Relaxed crystal structures

LiICl4 (P-1), relaxed in r2SCAN+D4:
{"group": "P-1", "cell": {"a": 3.938, "b": 5.847, "c": 6.882, "alpha": 99.97, "beta": 103.99, "gamma": 87.18}, "sites": [["Li", "1a", 0, 0, 0], ["I", "1f", 0.5, 0, 0.5], ["Cl", "2i", 0.1516, 0.2957, 0.3058], ["Cl", "2i", 0.5707, 0.7805, 0.1607]]}

LiICl4 (P-1), relaxed in r2SCAN+rVV10:
{"group": "P-1", "cell": {"a": 3.897, "b": 5.767, "c": 6.868, "alpha": 100.12, "beta": 103.91, "gamma": 87.33}, "sites": [["Li", "1a", 0, 0, 0], ["I", "1f", 0.5, 0, 0.5], ["Cl", "2i", 0.1522, 0.3007, 0.3065], ["Cl", "2i", 0.5741, 0.7783, 0.1597]]}

Li3ICl6 (P-1), relaxed in r2SCAN+D4:
{"group": "P-1", "cell": {"a": 4.092, "b": 8.226, "c": 7.942, "alpha": 75.34, "beta": 103.68, "gamma": 102.06}, "sites": [["Li", "1a", 0, 0, 0], ["Li", "2i", 0.7466, 0.1238, 0.3839], ["I", "1e", 0.5, 0.5, 0], ["Cl", "2i", 0.5462, 0.2224, 0.932], ["Cl", "2i", 0.1659, 0.0131, 0.3087], ["Cl", "2i", 0.8402, 0.4257, 0.3102]]}

LiICl2 (R-3m), relaxed in r2SCAN+D4:
{"group": "R-3m", "cell": {"a": 4.024, "c": 22.926}, "sites": [["I", "3a", 0, 0, 0], ["Li", "3b", 0, 0, 0.5], ["Cl", "6c", 0, 0, 0.1122]]}

LiICl4 (P-1), relaxed in r2SCAN+D4:
{"group": "P-1", "cell": {"a": 4.076, "b": 6.886, "c": 5.719, "alpha": 98.49, "beta": 93.7, "gamma": 106.72}, "sites": [["I", "1a", 0, 0, 0], ["Li", "1g", 0, 0.5, 0.5], ["Cl", "2i", 0.369, 0.3429, 0.24], ["Cl", "2i", 0.1911, 0.8133, 0.3]]}

LiICl4 (C2/c), relaxed in r2SCAN+D4:
{"group": "C2/c", "cell": {"a": 13.421, "b": 3.949, "c": 11.642, "beta": 99.65}, "sites": [["Li", "4a", 0, 0, 0], ["I", "4c", 0.25, 0.25, 0], ["Cl", "8f", 0.1524, 0.0117, 0.1482], ["Cl", "8f", 0.0818, 0.455, 0.8901]]}

LiICl4 (P4/n), relaxed in r2SCAN+D4:
{"group": "P4/n", "origin": 2, "cell": {"a": 6.925, "c": 6.607}, "sites": [["Li", "2a", 0.25, 0.75, 0], ["I", "2c", 0.25, 0.25, 0.2496], ["Cl", "8g", 0.5681, 0.4289, 0.2478]]}
